Relaxed structures from a DFT study of these cases:
- a 2-atom Zn cluster on bare α-Al2O3(0001)
- a single Zn adatom on bare α-Al2O3(0001)
- a 3-atom Zn cluster on bare α-Al2O3(0001)
- a 4-atom Zn cluster on bare α-Al2O3(0001)
- a 5-atom Zn cluster on bare α-Al2O3(0001)
- a 6-atom Zn cluster on bare α-Al2O3(0001)

They can include metastable forms and reference structures, such as a clean host or a free molecule. Learned potentials proposed many of the starting structures, and made any amorphous part.

A slab (Al56O84Zn5), relaxed in PBEsol with the first 35 atoms held:
145
Lattice="12.5758 0 0 -6.2879 10.891 0 0 0 25.3" pbc="T T F"
Al 0.001 0 2
Al 8.085 1.556 2
Al 3.594 3.112 2
Al -0.897 4.668 2
Al 7.187 6.224 2
Al 2.696 7.78 2
Al -1.796 9.336 2
O 11.002 0.59 2.137
O 1.299 1.069 2.137
O 3.871 1.453 2.137
O 6.511 2.146 2.137
O 9.383 2.625 2.137
O -0.621 3.009 2.137
O 2.019 3.702 2.137
O 4.892 4.181 2.137
O 7.464 4.565 2.137
O -2.472 5.258 2.137
O 0.401 5.737 2.137
O 2.972 6.121 2.137
O 5.612 6.814 2.137
O -4.091 7.293 2.137
O -1.519 7.677 2.137
O 1.121 8.369 2.137
O 3.994 8.848 2.137
O 6.565 9.233 2.137
O -3.37 9.925 2.137
O -0.498 10.404 2.137
O 2.074 10.789 2.137
Al 5.39 1.038 3.002
Al 0.899 2.593 3.002
Al 8.984 4.149 3.002
Al 4.492 5.705 3.002
Al 0.001 7.261 3.002
Al -4.49 8.817 3.002
Al 3.594 10.373 3.002
Al 2.691 0.518 3.301
Al 10.781 2.07 3.297
Al 6.291 3.635 3.291
Al 1.8 5.188 3.297
Al -2.701 6.745 3.293
Al 5.391 8.299 3.299
Al 0.904 9.851 3.295
O 4.275 0.072 4.3
O 6.793 0.559 4.285
O 9.601 0.925 4.281
O -0.204 1.626 4.301
O 2.32 2.116 4.319
O 5.094 2.484 4.295
O 7.863 3.158 4.292
O 10.383 3.658 4.287
O 0.619 4.061 4.318
O 3.37 4.74 4.284
O 5.886 5.222 4.274
O 8.704 5.592 4.271
O -1.104 6.283 4.293
O 1.393 6.791 4.292
O 4.205 7.16 4.285
O 6.974 7.851 4.272
O -3.076 8.339 4.294
O -0.299 8.727 4.304
O 2.466 9.387 4.301
O 4.988 9.897 4.288
O -4.77 10.275 4.295
Al 8.11 1.537 5.186
Al 3.596 3.154 5.199
Al -0.917 4.651 5.191
Al 7.184 6.227 5.152
Al 2.709 7.768 5.211
Al -1.819 9.352 5.224
Al 6.287 10.887 5.202
Al 5.397 1.035 5.528
Al 0.003 7.27 5.524
Al 0.914 2.587 5.626
Al 8.98 4.133 5.613
Al 4.492 5.727 5.634
Al -4.507 8.823 5.636
Al 3.6 10.36 5.612
O 7.459 4.779 6.432
O 8.305 7.17 6.431
O 8.373 0.098 6.488
O 11.173 0.483 6.506
O 1.138 0.972 6.523
O 6.648 2.025 6.507
O 9.189 2.506 6.484
O -0.606 3.236 6.507
O 2.221 3.58 6.522
O 4.704 4.065 6.46
O -2.276 5.139 6.457
O 2.966 6.334 6.47
O 5.811 6.713 6.455
O -1.482 7.855 6.526
O 3.796 8.745 6.504
O 6.549 9.451 6.474
O -3.177 9.782 6.509
O -0.688 10.372 6.537
O 3.999 1.613 6.65
O 0.202 5.745 6.613
O 1.228 8.229 6.552
Al 6.296 3.683 7.368
Al -2.746 6.717 7.374
Al 10.771 2.071 7.518
Al 5.413 8.273 7.524
Al 2.673 0.466 7.592
Al 1.865 5.193 7.577
Al 0.898 9.855 7.565
Al 7.166 6.243 7.736
Al 8.099 1.549 7.782
Al -0.924 4.643 7.817
Al 2.748 7.747 7.832
Al 6.304 10.856 7.8
Al 3.62 3.156 7.852
Al -1.854 9.302 7.877
Al 5.347 1.018 8.227
Al 0.037 7.234 8.21
O 6.94 0.472 8.616
O 7.703 3.122 8.597
O 6.037 5.109 8.591
O 8.71 5.742 8.552
O 4.263 7.321 8.638
O 6.832 7.753 8.61
O -0.29 8.876 8.62
O 9.601 1.147 8.68
O -0.404 1.513 8.657
O 2.499 2.009 8.688
O 5.197 2.713 8.702
O -2.053 3.555 8.668
O 0.623 4.247 8.662
O 3.258 4.673 8.682
O -1.339 6.218 8.665
O 1.593 6.662 8.662
O -2.988 8.151 8.688
O 2.301 9.294 8.662
O 5.176 9.763 8.673
O -4.773 10.421 8.676
O -2.209 10.839 8.691
Al 0.907 2.58 8.8
Al 3.601 10.367 8.792
Al 8.993 4.137 9.2
Al 4.499 5.736 9.316
Al -4.541 8.818 9.32
Zn 6.421 3.659 10.177
Zn -2.706 6.605 10.2
Zn 8.13 5.178 11.526
Zn 5.721 5.776 11.509
Zn 7.781 7.632 11.498

A slab (Al56O84Zn5), relaxed in rev-vdW-DF2 with the first 35 atoms held:
145
Lattice="12.5758 0 0 -6.2879 10.891 0 0 0 25.3" pbc="T T F"
Al 0.001 0 2
Al 8.085 1.556 2
Al 3.594 3.112 2
Al -0.897 4.668 2
Al 7.187 6.224 2
Al 2.696 7.78 2
Al -1.796 9.336 2
O 11.002 0.59 2.137
O 1.299 1.069 2.137
O 3.871 1.453 2.137
O 6.511 2.146 2.137
O 9.383 2.625 2.137
O -0.621 3.009 2.137
O 2.019 3.702 2.137
O 4.892 4.181 2.137
O 7.464 4.565 2.137
O -2.472 5.258 2.137
O 0.401 5.737 2.137
O 2.972 6.121 2.137
O 5.612 6.814 2.137
O -4.091 7.293 2.137
O -1.519 7.677 2.137
O 1.121 8.369 2.137
O 3.994 8.848 2.137
O 6.565 9.233 2.137
O -3.37 9.925 2.137
O -0.498 10.404 2.137
O 2.074 10.789 2.137
Al 5.39 1.038 3.002
Al 0.899 2.593 3.002
Al 8.984 4.149 3.002
Al 4.492 5.705 3.002
Al 0.001 7.261 3.002
Al -4.49 8.817 3.002
Al 3.594 10.373 3.002
Al 2.691 0.518 3.308
Al 10.782 2.07 3.304
Al 6.291 3.635 3.299
Al 1.8 5.188 3.305
Al -2.7 6.745 3.3
Al 5.391 8.299 3.306
Al 0.903 9.852 3.303
O 4.274 0.07 4.309
O 6.792 0.559 4.296
O 9.6 0.927 4.291
O -0.206 1.625 4.308
O 2.32 2.116 4.326
O 5.095 2.485 4.305
O 7.863 3.158 4.302
O 10.383 3.659 4.297
O 0.618 4.061 4.326
O 3.371 4.738 4.292
O 5.889 5.222 4.284
O 8.703 5.593 4.282
O -1.106 6.283 4.304
O 1.394 6.791 4.303
O 4.206 7.16 4.293
O 6.973 7.848 4.282
O -3.077 8.338 4.302
O -0.298 8.727 4.316
O 2.466 9.387 4.31
O 4.99 9.897 4.297
O -4.772 10.275 4.302
Al 8.108 1.537 5.198
Al 3.596 3.15 5.21
Al -0.916 4.653 5.204
Al 7.185 6.226 5.169
Al 2.71 7.769 5.22
Al -1.819 9.35 5.232
Al 6.288 10.888 5.212
Al 0.003 7.269 5.549
Al 5.395 1.037 5.551
Al 0.912 2.588 5.642
Al 8.98 4.135 5.628
Al 4.494 5.724 5.645
Al -4.507 8.822 5.648
Al 3.601 10.361 5.63
O 8.37 0.099 6.505
O 11.175 0.487 6.523
O 1.136 0.969 6.533
O 6.649 2.028 6.529
O 9.192 2.508 6.506
O -0.61 3.234 6.523
O 2.219 3.584 6.535
O 4.706 4.066 6.481
O 7.46 4.777 6.459
O -2.28 5.142 6.481
O 2.968 6.333 6.487
O 5.809 6.712 6.477
O 8.305 7.171 6.456
O -1.487 7.856 6.545
O 3.8 8.742 6.518
O 6.548 9.448 6.493
O -3.181 9.787 6.521
O 0.209 5.732 6.624
O 1.234 8.234 6.57
O -0.686 10.369 6.557
O 3.98 1.616 6.654
Al 6.293 3.683 7.402
Al -2.748 6.721 7.409
Al 10.776 2.07 7.535
Al 5.414 8.276 7.541
Al 2.668 0.471 7.598
Al 1.863 5.189 7.586
Al 0.904 9.857 7.574
Al 8.103 1.55 7.803
Al -0.92 4.641 7.833
Al 7.166 6.241 7.767
Al 2.753 7.751 7.846
Al 6.3 10.861 7.819
Al 3.612 3.152 7.864
Al -1.854 9.303 7.887
Al 5.351 1.011 8.302
Al 0.042 7.24 8.291
O 6.949 0.47 8.647
O 7.702 3.117 8.633
O 6.037 5.111 8.631
O 8.708 5.748 8.598
O 6.832 7.756 8.639
O -0.29 8.886 8.65
O 9.603 1.143 8.707
O -0.398 1.517 8.686
O 2.49 2.011 8.714
O 5.185 2.708 8.723
O -2.052 3.558 8.696
O 0.622 4.244 8.692
O 3.255 4.669 8.702
O -1.33 6.214 8.69
O 1.603 6.662 8.688
O 4.264 7.323 8.663
O -2.987 8.16 8.708
O 2.308 9.296 8.688
O 5.171 9.77 8.701
O -4.776 10.425 8.694
O -2.217 10.836 8.713
Al 0.905 2.583 8.901
Al 3.6 10.368 8.893
Al 8.99 4.139 9.21
Al 4.496 5.733 9.326
Al -4.534 8.822 9.329
Zn 6.404 3.595 10.284
Zn -2.639 6.597 10.316
Zn 8.099 5.193 11.643
Zn 5.631 5.806 11.595
Zn 7.763 7.716 11.581

A slab (Al56O84Zn5), relaxed in PBEsol with the first 35 atoms held:
145
Lattice="12.5758 0 0 -6.2879 10.891 0 0 0 25.3" pbc="T T F"
Al 0.001 0 2
Al 8.085 1.556 2
Al 3.594 3.112 2
Al -0.897 4.668 2
Al 7.187 6.224 2
Al 2.696 7.78 2
Al -1.796 9.336 2
O 11.002 0.59 2.137
O 1.299 1.069 2.137
O 3.871 1.453 2.137
O 6.511 2.146 2.137
O 9.383 2.625 2.137
O -0.621 3.009 2.137
O 2.019 3.702 2.137
O 4.892 4.181 2.137
O 7.464 4.565 2.137
O -2.472 5.258 2.137
O 0.401 5.737 2.137
O 2.972 6.121 2.137
O 5.612 6.814 2.137
O -4.091 7.293 2.137
O -1.519 7.677 2.137
O 1.121 8.369 2.137
O 3.994 8.848 2.137
O 6.565 9.233 2.137
O -3.37 9.925 2.137
O -0.498 10.404 2.137
O 2.074 10.789 2.137
Al 5.39 1.038 3.002
Al 0.899 2.593 3.002
Al 8.984 4.149 3.002
Al 4.492 5.705 3.002
Al 0.001 7.261 3.002
Al -4.49 8.817 3.002
Al 3.594 10.373 3.002
Al 2.692 0.513 3.3
Al 10.78 2.078 3.3
Al 6.295 3.625 3.29
Al 1.787 5.186 3.295
Al -2.69 6.742 3.296
Al 5.397 8.305 3.289
Al 0.895 9.857 3.296
O 4.283 0.075 4.292
O 6.792 0.569 4.296
O 9.599 0.931 4.29
O -0.219 1.61 4.303
O 2.3 2.103 4.302
O 5.093 2.507 4.314
O 7.862 3.172 4.285
O 10.388 3.665 4.291
O 0.617 4.039 4.294
O 3.377 4.727 4.296
O 5.888 5.237 4.276
O 8.711 5.595 4.268
O -1.096 6.288 4.284
O 1.423 6.777 4.308
O 4.19 7.162 4.292
O 6.951 7.831 4.292
O -3.092 8.336 4.285
O -0.277 8.718 4.296
O 2.475 9.41 4.288
O 4.985 9.895 4.29
O -4.78 10.265 4.286
Al 8.098 1.564 5.196
Al 3.565 3.1 5.214
Al -0.896 4.668 5.201
Al 7.225 6.212 5.165
Al 2.685 7.815 5.195
Al -1.801 9.333 5.197
Al 6.29 10.88 5.202
Al 4.492 5.708 5.481
Al 5.389 1.035 5.583
Al 0.882 2.577 5.619
Al 9.007 4.15 5.636
Al -0.005 7.25 5.613
Al -4.482 8.818 5.637
Al 3.591 10.39 5.589
O 7.454 4.788 6.429
O 8.378 0.1 6.51
O 1.109 0.958 6.516
O 6.663 2.042 6.51
O 9.183 2.512 6.479
O -0.618 3.205 6.509
O 2.193 3.567 6.5
O 4.712 4.166 6.548
O -2.271 5.165 6.464
O 0.233 5.634 6.508
O 5.697 6.66 6.541
O 8.268 7.171 6.454
O -1.508 7.885 6.492
O 1.315 8.242 6.496
O 3.802 8.762 6.496
O 6.547 9.445 6.459
O -3.177 9.833 6.458
O -0.674 10.332 6.511
O 11.148 0.457 6.551
O 3.921 1.676 6.565
O 3.071 6.283 6.588
Al 6.358 3.655 7.43
Al 5.418 8.325 7.435
Al 10.759 2.101 7.541
Al -2.72 6.735 7.524
Al 0.889 9.866 7.515
Al 2.662 0.458 7.553
Al 1.753 5.154 7.561
Al 8.096 1.608 7.812
Al 3.558 3.095 7.845
Al -0.954 4.662 7.803
Al 7.244 6.228 7.781
Al 2.675 7.798 7.822
Al -1.846 9.309 7.794
Al -6.264 10.857 7.824
Al 4.451 5.696 8.054
O 6.977 0.467 8.646
Al 5.379 1.025 8.591
O 7.686 3.15 8.649
O 10.507 3.565 8.646
O 3.193 4.646 8.631
O 6.03 5.128 8.591
O 8.719 5.751 8.606
O 4.246 7.352 8.634
O 6.794 7.772 8.602
O -2.976 8.217 8.608
O -0.288 8.931 8.644
Al 3.586 10.405 8.641
O 9.593 1.177 8.688
O -0.422 1.491 8.682
O 2.451 1.976 8.691
O 5.141 2.73 8.717
O 0.586 4.24 8.679
O -1.317 6.193 8.671
O 1.564 6.673 8.667
O 2.286 9.314 8.668
O 5.159 9.735 8.694
O -4.766 10.395 8.66
O -2.216 10.844 8.664
Al 0.867 2.575 8.831
Al -0.02 7.266 8.804
Al 9.008 4.164 9.328
Al -4.468 8.79 9.33
Zn 6.126 3.901 10.338
Zn 5.384 7.782 10.326
Zn 8.321 5.046 11.547
Zn 7.779 7.657 11.544
Zn 6.01 5.897 11.824

A slab (Al56O84Zn5), relaxed in rev-vdW-DF2 with the first 35 atoms held:
145
Lattice="12.5758 0 0 -6.2879 10.891 0 0 0 25.3" pbc="T T F"
Al 0.001 0 2
Al 8.085 1.556 2
Al 3.594 3.112 2
Al -0.897 4.668 2
Al 7.187 6.224 2
Al 2.696 7.78 2
Al -1.796 9.336 2
O 11.002 0.59 2.137
O 1.299 1.069 2.137
O 3.871 1.453 2.137
O 6.511 2.146 2.137
O 9.383 2.625 2.137
O -0.621 3.009 2.137
O 2.019 3.702 2.137
O 4.892 4.181 2.137
O 7.464 4.565 2.137
O -2.472 5.258 2.137
O 0.401 5.737 2.137
O 2.972 6.121 2.137
O 5.612 6.814 2.137
O -4.091 7.293 2.137
O -1.519 7.677 2.137
O 1.121 8.369 2.137
O 3.994 8.848 2.137
O 6.565 9.233 2.137
O -3.37 9.925 2.137
O -0.498 10.404 2.137
O 2.074 10.789 2.137
Al 5.39 1.038 3.002
Al 0.899 2.593 3.002
Al 8.984 4.149 3.002
Al 4.492 5.705 3.002
Al 0.001 7.261 3.002
Al -4.49 8.817 3.002
Al 3.594 10.373 3.002
Al 2.693 0.514 3.307
Al 10.78 2.077 3.308
Al 6.294 3.624 3.299
Al 1.788 5.186 3.303
Al -2.689 6.742 3.304
Al 5.396 8.306 3.298
Al 0.896 9.858 3.304
O 4.279 0.073 4.301
O 6.79 0.568 4.301
O 9.597 0.933 4.299
O -0.219 1.614 4.307
O 2.297 2.104 4.305
O 5.094 2.51 4.322
O 7.864 3.175 4.295
O 10.39 3.667 4.3
O 0.617 4.043 4.302
O 3.378 4.725 4.307
O 5.891 5.236 4.291
O 8.711 5.598 4.282
O -1.097 6.287 4.294
O 1.426 6.776 4.321
O 4.193 7.159 4.303
O 6.951 7.829 4.307
O -3.091 8.335 4.297
O -0.277 8.714 4.303
O 2.474 9.409 4.298
O 4.987 9.893 4.299
O -4.782 10.264 4.297
Al 8.091 1.563 5.202
Al 3.562 3.093 5.22
Al -0.895 4.668 5.211
Al 7.227 6.21 5.185
Al 2.69 7.819 5.205
Al -1.796 9.334 5.204
Al 6.285 10.885 5.209
Al 4.493 5.704 5.496
Al 5.388 1.036 5.621
Al 0.883 2.581 5.633
Al 9.006 4.147 5.648
Al -0.003 7.25 5.63
Al -4.486 8.818 5.648
Al 3.591 10.394 5.623
O 8.365 0.105 6.524
O 11.166 0.471 6.547
O 1.114 0.96 6.527
O 6.673 2.048 6.519
O 9.192 2.51 6.496
O -0.619 3.209 6.523
O 2.192 3.575 6.515
O 7.458 4.788 6.46
O -2.275 5.165 6.489
O 0.233 5.634 6.53
O 8.268 7.174 6.484
O -1.512 7.879 6.509
O 1.317 8.245 6.519
O 3.803 8.754 6.511
O 6.546 9.441 6.486
O -3.179 9.832 6.483
O -0.675 10.315 6.518
O 3.899 1.683 6.56
O 4.72 4.165 6.577
O 3.07 6.277 6.611
O 5.693 6.658 6.577
Al 10.765 2.095 7.544
Al 6.363 3.644 7.464
Al -2.717 6.735 7.541
Al 5.412 8.33 7.467
Al 0.888 9.869 7.521
Al 2.67 0.471 7.553
Al 1.757 5.152 7.579
Al 8.094 1.598 7.817
Al -0.947 4.661 7.822
Al 7.239 6.228 7.817
Al 2.677 7.804 7.84
Al -1.834 9.313 7.803
Al -6.268 10.868 7.831
Al 3.561 3.087 7.854
Al 4.455 5.696 8.074
O 6.028 5.123 8.636
O 8.717 5.754 8.649
O -2.969 8.223 8.632
O 6.977 0.465 8.685
O 9.592 1.168 8.711
O -0.416 1.497 8.709
O 2.453 1.979 8.72
O 7.699 3.137 8.667
O 10.512 3.561 8.668
O 0.59 4.235 8.71
O 3.201 4.64 8.657
O -1.31 6.192 8.701
O 1.564 6.678 8.695
O 4.242 7.35 8.665
O 6.795 7.774 8.652
O -0.285 8.93 8.675
O 2.288 9.317 8.705
O 5.153 9.756 8.718
O -4.766 10.405 8.675
O -2.206 10.847 8.693
Al 5.388 1.017 8.846
O 5.131 2.713 8.75
Al 0.873 2.575 8.916
Al -0.018 7.267 8.882
Al 3.582 10.403 8.856
Al 9.006 4.152 9.323
Al -4.467 8.802 9.322
Zn 5.298 7.774 10.441
Zn 5.961 3.959 10.466
Zn 8.411 4.994 11.624
Zn 7.862 7.768 11.626
Zn 6.096 5.961 12.029

A slab (Al56O84Zn6), relaxed in r2SCAN+rVV10 with the first 35 atoms held:
146
Lattice="12.5758 0 0 -6.2879 10.891 0 0 0 25.3" pbc="T T F"
Al 0.001 0 2
Al 8.085 1.556 2
Al 3.594 3.112 2
Al -0.897 4.668 2
Al 7.187 6.224 2
Al 2.696 7.78 2
Al -1.796 9.336 2
O 11.002 0.59 2.137
O 1.299 1.069 2.137
O 3.871 1.453 2.137
O 6.511 2.146 2.137
O 9.383 2.625 2.137
O -0.621 3.009 2.137
O 2.019 3.702 2.137
O 4.892 4.181 2.137
O 7.464 4.565 2.137
O -2.472 5.258 2.137
O 0.401 5.737 2.137
O 2.972 6.121 2.137
O 5.612 6.814 2.137
O -4.091 7.293 2.137
O -1.519 7.677 2.137
O 1.121 8.369 2.137
O 3.994 8.848 2.137
O 6.565 9.233 2.137
O -3.37 9.925 2.137
O -0.498 10.404 2.137
O 2.074 10.789 2.137
Al 5.39 1.038 3.002
Al 0.899 2.593 3.002
Al 8.984 4.149 3.002
Al 4.492 5.705 3.002
Al 0.001 7.261 3.002
Al -4.49 8.817 3.002
Al 3.594 10.373 3.002
Al 2.688 0.514 3.278
Al 10.779 2.079 3.286
Al 6.297 3.638 3.287
Al 1.796 5.194 3.288
Al -2.698 6.737 3.284
Al 5.39 8.296 3.287
Al 0.904 9.847 3.279
O 4.29 0.064 4.27
O 6.805 0.577 4.291
O 9.608 0.928 4.277
O -0.201 1.611 4.283
O 2.323 2.121 4.308
O 5.105 2.489 4.291
O 7.857 3.152 4.301
O 10.394 3.66 4.29
O 0.616 4.035 4.286
O 3.359 4.724 4.302
O 5.876 5.224 4.275
O 8.688 5.584 4.269
O -1.11 6.298 4.268
O 1.401 6.792 4.276
O 4.193 7.157 4.286
O 6.961 7.845 4.275
O -3.101 8.338 4.254
O -0.287 8.741 4.284
O 2.483 9.405 4.279
O 4.99 9.892 4.279
O -4.782 10.283 4.282
Al -1.827 9.309 5.145
Al 8.138 1.545 5.196
Al 3.612 3.133 5.213
Al -0.901 4.691 5.183
Al 7.179 6.214 5.173
Al 2.69 7.785 5.186
Al 6.271 10.876 5.188
Al 5.407 1.04 5.469
Al 0.895 2.594 5.527
Al 8.974 4.155 5.637
Al 4.478 5.72 5.609
Al 0.003 7.262 5.619
Al -4.51 8.8 5.611
Al 3.607 10.367 5.592
O -2.268 5.153 6.436
O 0.216 5.633 6.447
O 8.299 7.173 6.418
O -1.515 7.93 6.433
O 1.312 8.285 6.446
O -3.174 9.822 6.408
O 8.38 0.112 6.485
O 11.175 0.475 6.484
O 1.14 1.016 6.51
O 3.957 1.617 6.526
O 9.171 2.503 6.478
O -0.556 3.179 6.521
O 4.669 4.091 6.492
O 7.428 4.766 6.46
O 2.959 6.338 6.497
O 5.771 6.713 6.471
O 3.804 8.77 6.509
O 6.573 9.477 6.466
O -0.666 10.418 6.534
O 6.6 1.981 6.612
O 2.146 3.516 6.593
Al 2.693 0.449 7.391
Al 0.928 9.834 7.408
Al 10.775 2.082 7.519
Al 1.746 5.261 7.548
Al -2.707 6.754 7.454
Al 5.412 8.299 7.492
Al 6.32 3.693 7.58
Al 7.205 6.256 7.746
Al -1.824 9.284 7.745
Al 8.122 1.608 7.845
Al 3.611 3.162 7.846
Al -0.925 4.718 7.779
Al 2.662 7.783 7.786
Al -6.261 10.864 7.802
Al 5.415 1.083 8.023
Al 0.894 2.631 8.275
O 8.72 5.791 8.533
O 6.937 0.431 8.641
O -0.37 1.525 8.594
O 5.131 2.687 8.616
O -2.056 3.583 8.576
O 0.605 4.277 8.614
O 6.061 5.169 8.649
O -1.291 6.258 8.587
O 1.506 6.73 8.632
O 4.194 7.395 8.643
O 6.81 7.781 8.569
O -2.973 8.241 8.565
O -0.262 8.898 8.564
O -4.705 10.431 8.626
O -2.16 10.888 8.552
O 9.618 1.127 8.667
O 2.47 1.967 8.663
O 7.754 3.148 8.674
O 3.189 4.684 8.665
O 2.274 9.335 8.657
O 5.192 9.776 8.653
Al 3.622 10.361 8.763
Al 4.49 5.75 8.85
Al 9.033 4.224 9.185
Al -0.025 7.258 9.276
Al -4.512 8.761 9.251
Zn 2.895 0.595 10.206
Zn 0.289 10.072 10.271
Zn -2.415 5.957 10.904
Zn -0.912 8.098 11.498
Zn -3.505 8.588 11.491
Zn -1.802 10.435 11.714

A slab (Al56O84Zn6), relaxed in r2SCAN+rVV10 with the first 35 atoms held:
146
Lattice="12.5758 0 0 -6.2879 10.891 0 0 0 25.3" pbc="T T F"
Al 0.001 0 2
Al 8.085 1.556 2
Al 3.594 3.112 2
Al -0.897 4.668 2
Al 7.187 6.224 2
Al 2.696 7.78 2
Al -1.796 9.336 2
O 11.002 0.59 2.137
O 1.299 1.069 2.137
O 3.871 1.453 2.137
O 6.511 2.146 2.137
O 9.383 2.625 2.137
O -0.621 3.009 2.137
O 2.019 3.702 2.137
O 4.892 4.181 2.137
O 7.464 4.565 2.137
O -2.472 5.258 2.137
O 0.401 5.737 2.137
O 2.972 6.121 2.137
O 5.612 6.814 2.137
O -4.091 7.293 2.137
O -1.519 7.677 2.137
O 1.121 8.369 2.137
O 3.994 8.848 2.137
O 6.565 9.233 2.137
O -3.37 9.925 2.137
O -0.498 10.404 2.137
O 2.074 10.789 2.137
Al 5.39 1.038 3.002
Al 0.899 2.593 3.002
Al 8.984 4.149 3.002
Al 4.492 5.705 3.002
Al 0.001 7.261 3.002
Al -4.49 8.817 3.002
Al 3.594 10.373 3.002
Al 2.7 0.527 3.278
Al 10.776 2.075 3.286
Al 6.287 3.626 3.288
Al 1.798 5.188 3.287
Al -2.689 6.735 3.279
Al 5.381 8.3 3.286
Al 0.906 9.854 3.282
O 4.253 0.05 4.283
O 6.783 0.56 4.27
O 9.605 0.937 4.279
O -0.216 1.632 4.279
O 2.292 2.117 4.28
O 5.095 2.485 4.277
O 7.877 3.185 4.284
O 10.385 3.685 4.285
O 0.613 4.044 4.282
O 3.377 4.721 4.287
O 5.895 5.216 4.291
O 8.684 5.621 4.307
O -1.119 6.284 4.276
O 1.406 6.777 4.275
O 4.212 7.146 4.275
O 6.974 7.838 4.294
O -3.097 8.352 4.274
O -0.277 8.707 4.256
O 2.499 9.397 4.268
O 5.022 9.891 4.3
O -4.796 10.271 4.291
Al -1.756 9.324 5.144
Al -0.014 0.046 5.19
Al 8.084 1.548 5.176
Al 3.591 3.106 5.184
Al -0.888 4.672 5.18
Al 7.154 6.207 5.205
Al 2.705 7.779 5.17
Al -4.499 8.822 5.469
Al 5.398 1.046 5.615
Al 0.892 2.612 5.585
Al 8.983 4.142 5.583
Al 4.482 5.692 5.603
Al 0.025 7.256 5.609
Al 3.594 10.358 5.627
O 8.355 0.113 6.433
O 3.852 1.663 6.445
O 6.702 2.053 6.442
O -1.525 7.902 6.414
O 1.317 8.27 6.424
O -0.723 10.287 6.431
O 11.212 0.462 6.473
O 1.105 0.983 6.483
O 9.209 2.542 6.488
O -0.611 3.215 6.495
O 2.175 3.571 6.518
O 4.705 4.07 6.491
O 7.513 4.798 6.542
O -2.311 5.159 6.488
O 0.197 5.625 6.463
O 2.978 6.312 6.474
O 5.79 6.678 6.488
O 8.31 7.287 6.546
O 3.831 8.721 6.464
O -3.295 9.77 6.54
O 6.666 9.392 6.601
Al 2.703 0.555 7.403
Al -2.627 6.762 7.386
Al 0.894 9.85 7.446
Al 10.762 2.065 7.496
Al 6.267 3.573 7.511
Al 1.786 5.208 7.494
Al 5.33 8.285 7.565
Al 2.663 7.779 7.742
Al -1.737 9.347 7.745
Al 12.516 0.009 7.829
Al 8.067 1.513 7.756
Al 3.616 3.084 7.786
Al -0.89 4.707 7.777
Al 7.152 6.209 7.828
Al -4.538 8.809 8.023
O 6.908 0.43 8.55
O 9.601 1.106 8.599
O 5.117 2.621 8.613
O 7.678 3.054 8.626
O -2.016 3.583 8.622
O 0.611 4.283 8.646
O 3.183 4.606 8.641
O -1.283 6.269 8.62
O 1.543 6.68 8.58
O 4.175 7.335 8.648
O 6.789 7.761 8.609
O -2.949 8.246 8.565
O -0.258 8.871 8.564
O 2.299 9.322 8.55
O -4.743 10.46 8.624
O -2.185 10.89 8.579
O -0.4 1.544 8.651
O 2.461 1.969 8.662
Al 0.892 2.627 8.707
Al 8.969 4.13 8.7
O 6.044 5.089 8.662
O 8.742 5.832 8.704
O 5.087 9.805 8.659
Al 4.466 5.683 8.831
Al 5.429 1.029 9.249
Al 0.066 7.28 9.241
Al 3.524 10.377 9.156
Zn -2.657 7.055 10.245
Zn -3.539 10.825 10.255
Zn 1.594 9.79 10.98
Zn -0.481 8.2 11.488
Zn -0.993 10.821 11.488
Zn -2.794 9.054 11.779
